Relaxed surfaces of Al2O3 (Cmcm)

Miller indices refer to the conventional cell with roughly a = 2.7 Å, b = 8.9 Å, c = 6.9 Å. A slab's termination, or an adsorbate's site, needn't be the most stable one. Unless it was free, the lattice is the bulk crystal's, which may come from another functional.

A (041) slab (40 Al and 60 O atoms), relaxed in r2SCAN with the first 34 atoms held:
100
Lattice="5.2966 0 0 1.3241 14.6389 0 0 0 24.4633" pbc="T T F"
O 1.324 3.286 10.498
O 3.972 3.286 10.498
Al 1.324 6.982 10.613
Al 3.972 6.982 10.613
O 1.324 9.486 10.934
O 3.972 9.486 10.934
Al 2.648 12.651 11.177
Al 5.297 12.651 11.177
O 2.648 1.177 11.421
O 5.297 1.177 11.421
Al 2.648 3.68 11.742
Al 5.297 3.68 11.742
O 2.648 7.376 11.857
O 5.297 7.376 11.857
O 1.324 13.53 12.146
O 3.972 13.53 12.146
Al 2.648 9.325 12.232
Al 5.297 9.325 12.232
O 1.324 5.12 12.318
O 3.972 5.12 12.318
O 2.648 11.274 12.607
O 5.297 11.274 12.607
Al 1.324 0.331 12.721
Al 3.972 0.331 12.721
O 1.324 2.835 13.042
O 3.972 2.835 13.042
Al 2.648 6 13.286
Al 5.297 6 13.286
O 1.324 9.165 13.53
O 3.972 9.165 13.53
Al 1.324 11.668 13.85
Al 3.972 11.668 13.85
O 2.648 0.725 13.965
O 5.297 0.725 13.965
O 1.194 1.527 6.391
O 4.184 1.772 6.55
Al 5.287 0.312 6.91
Al 2.629 1.986 7.185
O 1.612 5.991 7.211
O 4.329 6.934 7.185
Al 5.483 2.755 7.485
O 2.538 13.743 7.536
O 5.39 13.763 7.518
O 1.879 3.451 7.85
O 4.47 4.164 7.928
Al 5.398 5.68 7.957
Al 2.667 7.009 8.096
Al 5.039 8.298 8.084
O 5.206 10.037 8.309
O 2.621 10.422 8.282
Al 3.966 13.966 8.635
O 2.689 1.249 8.833
O 5.328 1.527 8.829
Al 1.337 13.331 8.846
O 1.284 7.984 8.893
Al 2.992 4.168 9.058
O 3.707 8.037 9.184
Al 1.336 10.116 9.309
Al 3.879 10.36 9.409
O 2.703 5.829 9.714
O 5.316 5.989 9.771
O 2.635 14.081 9.928
O 5.32 14.068 9.917
O 1.293 11.916 10.033
Al 4.016 1.289 10.128
Al 1.321 1.376 10.136
O 3.981 11.968 10.125
Al 5.299 2.635 14.327
Al 2.605 2.723 14.336
O 3.964 6.682 14.339
O 1.356 6.734 14.431
O 2.625 4.582 14.546
O 5.31 4.569 14.535
O 2.629 12.661 14.693
O 5.242 12.821 14.749
Al 4.066 8.29 15.054
Al 1.312 8.534 15.154
O 4.238 10.614 15.28
Al 4.953 14.482 15.405
O 1.293 2.484 15.634
O 3.932 2.762 15.63
Al 1.312 5.32 15.618
O 1.364 10.666 15.571
Al 3.979 4.685 15.829
O 5.324 8.228 16.181
O 2.738 8.613 16.154
Al 2.906 10.352 16.38
Al 5.278 11.641 16.367
Al 2.547 12.97 16.506
O 3.475 14.487 16.535
O 4.742 0.56 16.613
O 2.554 4.887 16.945
O 5.407 4.907 16.927
Al 1.137 1.257 16.978
Al 3.992 2.025 17.278
O 3.615 11.717 17.278
O 6.332 12.659 17.252
Al 1.333 3.699 17.553
O 2.437 2.239 17.914
O 5.427 2.485 18.073

A (110) slab (40 Al and 60 O atoms), relaxed in r2SCAN with the first 40 atoms held:
100
Lattice="6.9772 0 0 0 9.2362 0 0 0 26.6055" pbc="T T F"
O 0.545 0 11.107
O 2.943 0 11.107
O 0.545 4.618 11.107
O 2.943 4.618 11.107
Al 5.233 3.6 11.411
Al 5.233 8.218 11.411
O 1.744 2.425 11.763
O 1.744 7.043 11.763
Al 0 1.519 12.034
Al 3.489 1.519 12.034
Al 0 6.137 12.034
Al 3.489 6.137 12.034
O 5.233 0.612 12.306
O 5.233 5.23 12.306
Al 1.744 4.055 12.657
Al 1.744 8.673 12.657
O 4.034 3.037 12.962
O 6.432 3.037 12.962
O 4.034 7.655 12.962
O 6.432 7.655 12.962
O 0.545 0.759 13.644
O 2.943 0.759 13.644
O 0.545 5.378 13.644
O 2.943 5.378 13.644
Al 5.233 4.36 13.948
Al 5.233 8.978 13.948
O 1.744 3.185 14.3
O 1.744 7.803 14.3
Al 0 2.278 14.571
Al 3.489 2.278 14.571
Al 0 6.896 14.571
Al 3.489 6.896 14.571
O 5.233 1.371 14.843
O 5.233 5.989 14.843
Al 1.744 0.196 15.194
Al 1.744 4.814 15.194
O 4.034 3.797 15.499
O 6.432 3.797 15.499
O 4.034 8.415 15.499
O 6.432 8.415 15.499
O 4.64 0.46 6.168
O 5.826 5.078 6.168
O 3.148 3.482 6.435
O 0.341 8.1 6.435
Al 3.818 1.843 6.762
Al 6.648 6.461 6.762
Al 4.777 4.293 7.284
Al 5.688 8.911 7.284
Al 2.12 4.475 7.505
Al 1.369 9.093 7.505
O 2.608 1.105 7.804
O 5.073 2.621 7.775
O 0.881 5.723 7.804
O 5.393 7.239 7.775
O 6.964 0.767 8.018
O 3.501 5.385 8.018
O 1.355 3.599 8.849
O 2.134 8.217 8.849
Al 5.851 1.677 9.034
Al 4.614 6.295 9.034
O 4.936 0.135 9.187
O 5.53 4.753 9.187
Al 3.236 0.452 9.411
Al 0.253 5.071 9.411
O 3.69 2.22 10.239
O 6.775 6.838 10.239
Al 2.255 3.272 10.277
Al 1.234 7.89 10.277
O 6.232 2.374 10.571
O 4.233 6.992 10.571
O 2.744 1.423 16.034
O 0.745 6.041 16.034
Al 5.744 0.525 16.328
Al 4.722 5.143 16.328
O 0.202 1.576 16.366
O 3.287 6.194 16.366
Al 6.724 3.344 17.195
Al 3.742 7.962 17.195
O 1.447 3.662 17.418
O 2.041 8.28 17.418
Al 2.363 2.12 17.571
Al 1.126 6.738 17.571
O 4.843 0.198 17.757
O 5.622 4.816 17.757
O 3.476 3.03 18.588
O 0.013 7.648 18.588
O 1.584 1.176 18.83
O 6.096 2.692 18.801
O 1.904 5.794 18.83
O 4.37 7.31 18.801
Al 4.857 3.94 19.1
Al 5.608 8.558 19.1
Al 2.2 4.122 19.321
Al 1.289 8.74 19.321
Al 0.33 1.954 19.843
Al 3.159 6.572 19.843
O 6.636 0.315 20.17
O 3.829 4.933 20.17
O 1.151 3.337 20.438
O 2.337 7.955 20.438

A (111) slab (40 Al and 60 O atoms), relaxed in r2SCAN with the first 34 atoms held:
100
Lattice="4.6181 0 0 1.5187 14.8483 0 0 0 25.8417" pbc="T T F"
O 0.759 6.52 11.043
O 1.519 13.944 11.043
O 4.765 3.958 11.388
O 5.525 11.382 11.388
O 2.34 2.607 11.595
O 3.1 10.031 11.595
Al 3.859 5.69 11.729
Al 4.618 13.114 11.729
O 4.618 1.349 11.863
O 5.377 8.773 11.863
O 2.952 7.422 12.07
O 3.711 14.846 12.07
O 2.34 4.861 12.414
O 3.1 12.285 12.414
Al 3.099 1.545 12.921
Al 1.018 3.397 12.931
Al 1.322 7.116 12.91
Al 3.859 8.969 12.921
Al 1.777 10.821 12.931
Al 2.082 14.541 12.91
O 4.618 5.653 13.428
O 5.377 13.077 13.428
O 4.006 3.091 13.772
O 4.765 10.515 13.772
O 1.581 1.74 13.979
O 2.34 9.164 13.979
Al 3.099 4.823 14.113
Al 3.859 12.247 14.113
O 3.859 0.482 14.247
O 4.618 7.906 14.247
O 2.193 6.555 14.454
O 2.952 13.979 14.454
O 1.581 3.994 14.799
O 2.34 11.418 14.799
O 5.052 11.184 6.722
O 2.836 12.702 6.664
O 1.467 1.023 6.851
O 2.729 9.482 6.916
Al 3.484 14.284 6.853
O 1.09 3.798 7.029
Al 5.835 12.537 7.282
Al 3.541 10.886 7.413
O 3.439 5.621 7.479
O 5.07 14.148 7.453
Al 1.736 5.473 7.632
Al 4.238 4.137 7.948
O 1.017 7.085 7.853
Al 1.72 2.262 8.007
Al 1.972 8.583 8.111
O 3.103 3.135 8.714
O 1.484 12.638 8.978
O 0.742 4.982 9.067
Al 4.245 6.584 9.085
O 3.451 10.945 9.24
O 3.222 8.01 9.35
O 0.702 1.998 9.444
Al 5.154 14.113 9.389
O 1.122 9.294 9.479
O 2.951 0.889 9.675
O 3.107 5.523 10.097
O 3.83 13.255 10.124
Al 3.833 2.426 10.384
Al 4.546 10.181 10.411
Al 2.431 12.206 10.373
Al 1.553 4.939 10.695
Al 1.513 1.048 10.767
Al 2.166 8.505 10.767
Al 4.686 2.041 15.075
Al 5.552 9.432 15.075
Al 1.546 12.999 15.147
Al 3.171 7.757 15.431
Al 2.365 0.663 15.457
Al 0.669 5.732 15.469
O 3.887 4.682 15.718
O 4.61 12.415 15.745
O 3.248 2.2 16.167
O 0.879 1.091 16.398
O 1.977 8.643 16.363
Al 2.564 3.824 16.453
O 4.496 9.927 16.492
O 4.267 6.992 16.602
Al 3.472 11.353 16.757
O 2.358 12.955 16.775
O 1.615 5.3 16.864
O 4.614 14.803 17.128
Al 1.128 9.355 17.731
Al 4.479 0.827 17.835
Al 3.479 13.801 17.894
O 2.082 10.852 17.989
Al 1.363 12.464 18.209
O 2.648 3.79 18.389
Al 4.176 7.051 18.429
O 4.279 12.317 18.363
Al 1.882 5.4 18.559
O 2.009 14.139 18.813
O 4.989 8.455 18.926
O 4.732 2.066 18.991
Al 4.233 3.653 18.989
O 2.665 6.753 19.12
O 4.882 5.236 19.178

A (001) slab (16 Al and 24 O atoms), relaxed in r2SCAN with the first 16 atoms held:
40
Lattice="4.6181 0 0 -1.5187 5.0742 0 0 0 27.8743" pbc="T T F"
O 0.759 1.609 11.648
O 0 4.147 11.648
Al 0 0 12.193
Al -0.759 2.537 12.193
O 3.1 0.928 12.738
O 2.34 3.465 12.738
O 0.907 0.271 13.937
Al 1.777 1.914 13.937
O 0.147 2.808 13.937
Al 1.018 4.451 13.937
O 3.1 0.928 15.136
O 2.34 3.465 15.136
Al 0 0 15.681
Al -0.759 2.537 15.681
O 0.759 1.609 16.227
O 0 4.147 16.227
O 0.796 1.99 6.581
Al 2.244 1.624 7.339
O 3.079 3.136 7.714
Al -0.022 2.235 8.113
O 3.505 0.665 8.158
O 1.163 0.968 8.873
Al -1.317 4.468 8.857
O 0.402 3.584 9.241
Al 2.541 0.637 9.932
O 2.372 4.693 10.447
O 2.922 2.248 10.483
Al 1.367 3.134 10.867
Al 2.127 0.597 17.007
O 3.132 2.156 17.428
O 2.162 4.785 17.391
Al 1.782 3.174 17.942
O 1.161 1.047 18.633
Al -0.557 1.931 19.018
O 0.404 3.505 19.001
O 2.746 3.203 19.716
Al -0.781 4.772 19.761
O 3.838 0.599 20.161
Al 1.484 4.161 20.535
O 0.037 4.527 21.293

A (041) slab (64 Al and 96 O atoms), relaxed in r2SCAN with the first 58 atoms held:
160
Lattice="5.2966 0 0 1.3241 14.6389 0 0 0 30.7893" pbc="T T F"
O 1.324 5.12 12.318
O 3.972 5.12 12.318
O 2.648 11.274 12.607
O 5.297 11.274 12.607
Al 1.324 0.331 12.721
Al 3.972 0.331 12.721
O 1.324 2.835 13.042
O 3.972 2.835 13.042
Al 2.648 6 13.286
Al 5.297 6 13.286
O 1.324 9.165 13.53
O 3.972 9.165 13.53
Al 1.324 11.668 13.85
Al 3.972 11.668 13.85
O 2.648 0.725 13.965
O 5.297 0.725 13.965
Al 2.648 2.674 14.34
Al 5.297 2.674 14.34
O 1.324 6.879 14.254
O 3.972 6.879 14.254
O 2.648 13.108 14.426
O 5.297 13.108 14.426
O 2.648 4.623 14.715
O 5.297 4.623 14.715
Al 2.648 8.319 14.83
Al 5.297 8.319 14.83
O 2.648 10.823 15.151
O 5.297 10.823 15.151
Al 1.324 13.988 15.395
Al 3.972 13.988 15.395
O 1.324 2.514 15.638
O 3.972 2.514 15.638
Al 1.324 5.017 15.959
Al 3.972 5.017 15.959
O 1.324 8.713 16.074
O 3.972 8.713 16.074
O 1.324 0.228 16.363
O 3.972 0.228 16.363
Al 1.324 10.662 16.449
Al 3.972 10.662 16.449
O 2.648 6.458 16.535
O 5.297 6.458 16.535
O 1.324 12.611 16.824
O 3.972 12.611 16.824
Al 2.648 1.668 16.939
Al 5.297 1.668 16.939
O 2.648 4.172 17.26
O 5.297 4.172 17.26
Al 1.324 7.337 17.503
Al 3.972 7.337 17.503
O 2.648 10.502 17.747
O 5.297 10.502 17.747
Al 2.648 13.005 18.068
Al 5.297 13.005 18.068
O 1.324 2.063 18.183
O 3.972 2.063 18.183
O 2.648 8.216 18.472
O 5.297 8.216 18.472
O 1.157 1.337 6.334
O 4.138 1.589 6.516
Al 5.268 0.142 6.891
Al 2.577 1.822 7.148
Al 5.414 2.608 7.407
O 1.608 5.851 7.365
O 4.311 6.801 7.381
O 2.536 13.616 7.599
O 5.383 13.625 7.576
O 1.793 3.299 7.748
O 4.391 3.999 7.905
Al 5.358 5.479 7.998
Al 2.662 6.846 8.314
Al 5.037 8.116 8.347
O 5.232 9.86 8.442
O 2.635 10.154 8.368
Al 3.969 13.809 8.714
O 2.691 1.163 8.828
O 5.333 1.42 8.794
Al 1.33 13.311 8.916
Al 2.807 3.969 9.087
O 1.238 7.682 9.141
Al 1.342 10.121 9.425
O 3.762 7.791 9.47
Al 3.899 10.339 9.465
O 2.689 5.62 9.796
O 5.318 5.533 9.985
O 1.3 11.881 10.048
O 3.98 12.014 10.037
O 5.327 14.046 9.975
O 2.636 14.053 9.983
Al 1.314 1.286 10.097
Al 4.054 1.255 10.098
O 1.458 3.222 10.403
O 3.922 3.201 10.407
Al 1.311 6.688 10.738
Al 3.956 6.613 10.82
O 1.328 9.495 11.03
O 3.981 9.647 11.057
Al 5.351 4.104 11.245
Al 2.661 12.617 11.241
Al 5.281 12.613 11.243
O 2.679 1.235 11.426
O 5.328 1.155 11.421
Al 2.665 3.096 11.831
O 2.626 7.303 11.844
O 5.289 7.334 11.833
Al 2.656 9.332 12.208
Al 5.295 9.337 12.211
O 1.322 13.473 12.195
O 3.971 13.541 12.19
Al 1.316 4.005 18.581
Al 3.974 3.999 18.578
O 1.326 14.434 18.599
O 3.975 14.502 18.595
O 1.346 6.034 18.945
O 3.98 6.003 18.957
Al 1.308 10.24 18.959
O 1.293 12.101 19.363
O 3.941 12.181 19.368
Al 1.312 0.719 19.549
Al 3.988 0.724 19.546
Al 3.919 9.233 19.544
O 5.288 3.689 19.732
O 2.644 3.841 19.76
Al 5.313 6.723 19.969
Al 2.661 6.648 20.051
O 2.515 10.114 20.387
O 5.347 10.135 20.382
O 2.673 1.455 20.741
Al 2.659 12.051 20.693
Al 5.215 12.081 20.691
O 5.289 1.323 20.753
O 3.951 7.803 20.804
O 2.66 13.922 20.807
O 5.266 13.929 20.814
O 1.283 7.716 20.994
Al 5.37 2.997 21.324
O 5.507 5.545 21.32
Al 2.63 3.216 21.364
O 2.735 5.654 21.648
Al 1.165 9.367 21.702
Al 2.642 0.025 21.874
O 3.936 11.916 21.995
O 1.281 12.173 21.961
Al 1.328 14.166 22.075
O 4.037 3.476 22.347
O 1.337 3.183 22.422
Al 4.232 5.22 22.442
Al 1.31 6.491 22.475
Al 3.911 7.857 22.791
O 4.878 9.337 22.884
O 2.179 10.038 23.041
O 5.21 14.35 23.213
O 2.76 14.359 23.191
O 4.958 6.535 23.408
O 2.365 7.486 23.424
Al 3.855 10.728 23.382
Al 1.395 11.514 23.641
Al 4.001 13.194 23.898
O 5.131 11.748 24.273
O 2.816 11.999 24.456

A (023) slab (64 Al and 96 O atoms), relaxed in r2SCAN with the first 66 atoms held:
160
Lattice="5.2966 0 0 1.3241 14.9948 0 0 0 30.3889" pbc="T T F"
Al 1.324 2.293 12.107
Al 3.972 2.293 12.107
O 1.324 8.631 12.113
O 3.972 8.631 12.113
O 2.648 10.95 12.1
O 5.297 10.95 12.1
O 2.648 3.599 12.177
O 5.297 3.599 12.177
O 2.648 6.183 12.181
O 5.297 6.183 12.181
Al 2.648 14.553 12.639
Al 5.297 14.553 12.639
Al 1.324 11.748 13.136
Al 3.972 11.748 13.136
Al 2.648 8.944 13.632
Al 5.297 8.944 13.632
O 1.324 2.319 14.091
O 3.972 2.319 14.091
O 1.324 4.903 14.095
O 3.972 4.903 14.095
Al 2.648 6.209 14.165
Al 5.297 6.209 14.165
O 1.324 7.515 14.236
O 3.972 7.515 14.236
O 1.324 10.099 14.239
O 3.972 10.099 14.239
O 2.648 12.547 14.172
O 5.297 12.547 14.172
O 1.324 14.866 14.159
O 3.972 14.866 14.159
Al 2.648 3.474 14.698
Al 5.297 3.474 14.698
Al 1.324 0.67 15.194
Al 3.972 0.67 15.194
Al 1.324 12.86 15.691
Al 3.972 12.86 15.691
O 2.648 6.235 16.149
O 5.297 6.235 16.149
O 2.648 1.468 16.23
O 5.297 1.468 16.23
O 1.324 3.787 16.217
O 3.972 3.787 16.217
O 2.648 8.819 16.153
O 5.297 8.819 16.153
Al 1.324 10.125 16.224
Al 3.972 10.125 16.224
O 2.648 11.431 16.294
O 5.297 11.431 16.294
O 2.648 14.015 16.298
O 5.297 14.015 16.298
Al 1.324 7.39 16.757
Al 3.972 7.39 16.757
Al 2.648 4.586 17.253
Al 5.297 4.586 17.253
Al 1.324 1.781 17.749
Al 3.972 1.781 17.749
O 1.324 10.151 18.208
O 3.972 10.151 18.208
O 1.324 12.735 18.212
O 3.972 12.735 18.212
O 1.324 5.384 18.289
O 3.972 5.384 18.289
O 2.648 7.703 18.276
O 5.297 7.703 18.276
Al 2.648 14.041 18.282
Al 5.297 14.041 18.282
O 3.407 10.578 7.201
O 6.038 12.841 7.253
Al 3.456 8.893 7.445
O 2.089 7.944 7.635
O 6.103 10.437 7.74
O 4.816 7.969 7.786
Al 4.744 11.653 7.817
Al 5.869 14.514 7.8
O 0.634 5.491 7.893
O 3.306 5.487 7.887
Al 2.08 11.761 7.86
O 3.445 12.943 7.907
O 3.349 0.738 7.986
O 4.712 3.132 8.046
O 0.563 0.602 8.088
O 2.053 3.058 8.067
Al 1.971 6.305 8.515
Al 0.858 8.855 8.536
Al 4.611 6.288 8.628
Al 1.991 1.446 8.859
Al 0.739 3.907 8.867
Al 3.358 3.886 8.867
Al 4.704 1.673 9
Al 3.924 13.346 9.632
O 5.466 14.116 9.583
O 4.434 11.646 9.689
O 1.779 11.842 9.745
O 1.238 7.282 9.886
O 1.956 4.831 10.012
O 4.616 4.787 9.996
O 2.635 9.428 9.999
O 0.872 2.25 10.113
O 3.915 7.15 10.05
O 5.359 9.384 10.092
O 3.521 2.272 10.17
O 2.796 14.472 10.223
Al 1.471 13.431 10.379
Al 3.995 10.337 10.772
Al 1.361 10.428 10.811
Al 2.612 7.783 11.016
Al 5.254 7.727 11.087
Al 1.35 4.93 11.706
Al 3.98 4.956 11.654
O 5.191 0.909 12.061
O 2.574 0.978 12.124
O 1.311 13.34 12.117
O 4.009 13.343 12.116
O 0.106 0.43 18.328
O 2.723 0.361 18.265
O 2.612 2.991 18.273
O 5.31 2.994 18.272
Al 2.641 11.378 18.735
Al 5.27 11.404 18.682
Al 1.367 8.607 19.302
Al 4.009 8.551 19.373
Al 5.26 5.906 19.578
Al 2.625 5.997 19.617
Al 5.15 2.903 20.01
O 3.825 1.862 20.166
O 3.1 14.062 20.219
O 1.262 6.95 20.297
O 2.705 9.184 20.339
O 5.749 14.084 20.276
O 3.986 6.906 20.39
O 2.005 11.547 20.392
O 4.665 11.503 20.377
O 5.383 9.052 20.503
O 4.842 4.492 20.644
O 2.186 4.688 20.7
O 1.155 2.218 20.805
Al 2.697 2.988 20.757
Al 1.916 14.661 21.389
Al 3.263 12.448 21.522
Al 5.881 12.427 21.522
Al 4.63 14.888 21.53
Al 2.01 10.045 21.76
Al 5.763 7.479 21.853
Al 4.649 10.029 21.874
O 4.733 0.737 22.301
O 1.909 13.201 22.343
O 4.568 13.276 22.322
O 1.948 0.602 22.402
O 3.176 3.391 22.482
Al 4.541 4.573 22.529
O 3.315 10.847 22.502
O 5.987 10.843 22.496
Al 0.752 1.82 22.589
Al 1.877 4.681 22.572
O 5.815 5.897 22.649
O 1.805 8.365 22.603
O 4.532 8.39 22.754
Al 3.165 7.441 22.944
O 0.582 3.493 23.136
O 3.214 5.755 23.187

A (041) slab (40 Al and 60 O atoms), relaxed in r2SCAN+rVV10 with the first 34 atoms held:
100
Lattice="5.2942 0 0 1.3236 14.5763 0 0 0 24.4436" pbc="T T F"
O 1.324 3.277 10.483
O 3.971 3.277 10.483
Al 1.324 6.962 10.611
Al 3.971 6.962 10.611
O 1.324 9.449 10.923
O 3.971 9.449 10.923
Al 2.647 12.605 11.169
Al 5.294 12.605 11.169
O 2.647 1.185 11.416
O 5.294 1.185 11.416
Al 2.647 3.673 11.728
Al 5.294 3.673 11.728
O 2.647 7.357 11.855
O 5.294 7.357 11.855
O 1.324 13.481 12.142
O 3.971 13.481 12.142
Al 2.647 9.296 12.222
Al 5.294 9.296 12.222
O 1.324 5.111 12.302
O 3.971 5.111 12.302
O 2.647 11.234 12.588
O 5.294 11.234 12.588
Al 1.324 0.343 12.715
Al 3.971 0.343 12.715
O 1.324 2.83 13.027
O 3.971 2.83 13.027
Al 2.647 5.987 13.274
Al 5.294 5.987 13.274
O 1.324 9.143 13.521
O 3.971 9.143 13.521
Al 1.324 11.63 13.833
Al 3.971 11.63 13.833
O 2.647 0.739 13.96
O 5.294 0.739 13.96
O 1.207 1.486 6.41
O 4.2 1.649 6.597
Al 0.125 0.234 7.098
Al 2.645 1.954 7.182
O 1.518 6.024 7.175
O 4.245 6.891 7.175
O 2.83 13.597 7.439
Al 5.474 2.698 7.468
O 5.652 13.466 7.626
O 1.861 3.44 7.821
O 4.435 4.105 7.933
Al 5.327 5.626 7.912
Al 4.979 8.262 8.032
Al 2.606 6.982 8.074
O 5.085 10.025 8.253
O 2.447 10.781 8.318
Al 1.74 12.707 8.588
Al 4.16 13.838 8.665
O 2.722 1.225 8.824
O 5.364 1.459 8.807
O 1.265 8.094 8.801
Al 2.929 4.093 9.091
O 3.624 8.098 9.137
Al 1.215 10.046 9.302
Al 3.776 10.316 9.392
O 2.682 5.843 9.668
O 5.301 6.066 9.702
O 2.641 13.912 9.831
O 5.297 14.017 10.011
Al 4.034 1.225 10.123
Al 1.335 1.258 10.109
O 1.255 11.801 10.122
O 3.977 11.88 10.139
Al 2.584 2.791 14.321
Al 5.283 2.757 14.334
O 3.964 6.712 14.304
O 1.392 6.79 14.322
O 2.644 4.575 14.433
O 5.3 4.68 14.613
O 2.64 12.526 14.742
O 5.26 12.749 14.776
Al 4.165 8.276 15.051
Al 1.432 8.546 15.141
O 4.318 10.494 15.307
Al 5.013 14.499 15.352
O 1.254 2.557 15.636
O 3.896 2.791 15.619
O 1.382 10.498 15.643
Al 3.782 4.754 15.779
Al 0.907 5.885 15.856
O 5.495 7.811 16.126
O 2.857 8.566 16.19
Al 2.962 10.33 16.412
Al 5.335 11.61 16.369
Al 2.614 12.966 16.531
O 3.506 14.486 16.51
O 4.757 0.576 16.623
O 2.29 5.126 16.818
Al 1.144 1.318 16.976
O 5.112 4.995 17.005
Al 3.973 2.062 17.262
Al 1.199 3.782 17.346
O 3.696 11.701 17.269
O 6.423 12.568 17.269
O 2.417 2.366 17.847
O 5.411 2.529 18.034

A (023) slab (48 Al and 72 O atoms), relaxed in r2SCAN+rVV10 with the first 42 atoms held:
120
Lattice="5.2942 0 0 1.3236 14.9612 0 0 0 26.2234" pbc="T T F"
Al 2.647 7.825 11.061
Al 5.294 7.825 11.061
Al 1.324 5.032 11.558
Al 3.971 5.032 11.558
O 2.647 0.994 12.011
O 5.294 0.994 12.011
O 1.324 13.373 12.009
O 3.971 13.373 12.009
Al 1.324 2.3 12.086
Al 3.971 2.3 12.086
O 1.324 8.63 12.092
O 3.971 8.63 12.092
O 2.647 10.932 12.08
O 5.294 10.932 12.08
O 2.647 3.606 12.162
O 5.294 3.606 12.162
O 2.647 6.189 12.164
O 5.294 6.189 12.164
Al 2.647 14.529 12.615
Al 5.294 14.529 12.615
Al 1.324 11.737 13.112
Al 3.971 11.737 13.112
Al 2.647 8.944 13.608
Al 5.294 8.944 13.608
O 1.324 2.324 14.059
O 3.971 2.324 14.059
O 1.324 4.906 14.062
O 3.971 4.906 14.062
Al 2.647 6.212 14.137
Al 5.294 6.212 14.137
O 2.647 12.542 14.143
O 5.294 12.542 14.143
O 1.324 14.844 14.131
O 3.971 14.844 14.131
O 1.324 7.519 14.212
O 3.971 7.519 14.212
O 1.324 10.101 14.215
O 3.971 10.101 14.215
Al 2.647 3.481 14.665
Al 5.294 3.481 14.665
Al 1.324 0.688 15.162
Al 3.971 0.688 15.162
O 5.929 12.915 7.144
O 3.254 10.563 7.353
O 5.94 10.544 7.509
Al 4.588 11.734 7.63
O 3.277 13.014 7.605
Al 6.029 14.586 7.629
O 1.917 8.013 7.733
O 4.565 8.017 7.767
Al 1.955 11.798 7.768
O 3.211 0.486 7.937
O 0.587 0.786 7.923
O 3.223 5.542 7.854
O 0.577 5.551 7.855
O 2.041 3.077 7.97
O 4.669 3.112 7.989
Al 3.221 9.021 8.113
Al 5.88 8.987 8.221
Al 1.897 6.351 8.549
Al 4.536 6.334 8.57
Al 2.021 1.511 8.844
Al 0.712 3.929 8.754
Al 3.33 3.918 8.778
Al 4.752 1.68 9.028
Al 4.062 13.786 9.06
O 4.414 11.945 9.485
O 5.704 14.241 9.494
O 1.757 11.794 9.668
O 1.956 4.812 9.916
O 4.602 4.792 9.923
O 2.799 9.495 9.911
O 3.452 2.236 10.048
O 0.853 2.298 10.048
O 1.291 7.235 10.012
O 3.94 7.189 10.043
O 5.401 9.497 9.953
O 2.916 14.558 10.036
Al 1.656 13.427 10.272
Al 4.085 10.648 10.6
Al 1.439 10.394 10.771
Al 3.856 13.08 15.453
Al 1.209 12.826 15.623
Al 3.638 10.047 15.951
O 2.68 1.277 16.211
O 5.325 1.324 16.18
O 3.117 6.215 16.175
O 5.812 6.276 16.175
O 2.378 8.916 16.188
O 2.015 3.7 16.307
O 4.663 3.721 16.3
O 2.495 13.979 16.312
O 5.188 13.977 16.271
O 3.537 11.68 16.555
O 4.884 9.233 16.729
O 6.174 11.529 16.739
Al 4.513 6.833 17.196
Al 1.232 9.688 17.164
Al 0.64 4.594 17.445
Al 1.95 7.002 17.38
Al 3.259 4.584 17.469
Al 2.074 2.162 17.675
Al 4.729 2.178 17.653
Al 4.708 14.487 18.002
Al 2.073 14.453 18.11
O 4.596 5.4 18.234
O 1.93 5.436 18.254
O 3.384 7.726 18.301
O 0.759 8.027 18.286
O 0.747 2.971 18.369
O 3.394 2.962 18.368
O 2.054 0.499 18.49
O 4.699 0.495 18.456
Al 3.339 11.676 18.456
Al 4.56 8.888 18.594
O 2.017 10.46 18.619
Al 6 11.74 18.593
O 4.648 12.93 18.714
O 2.04 12.911 18.87
O 4.66 10.559 19.08
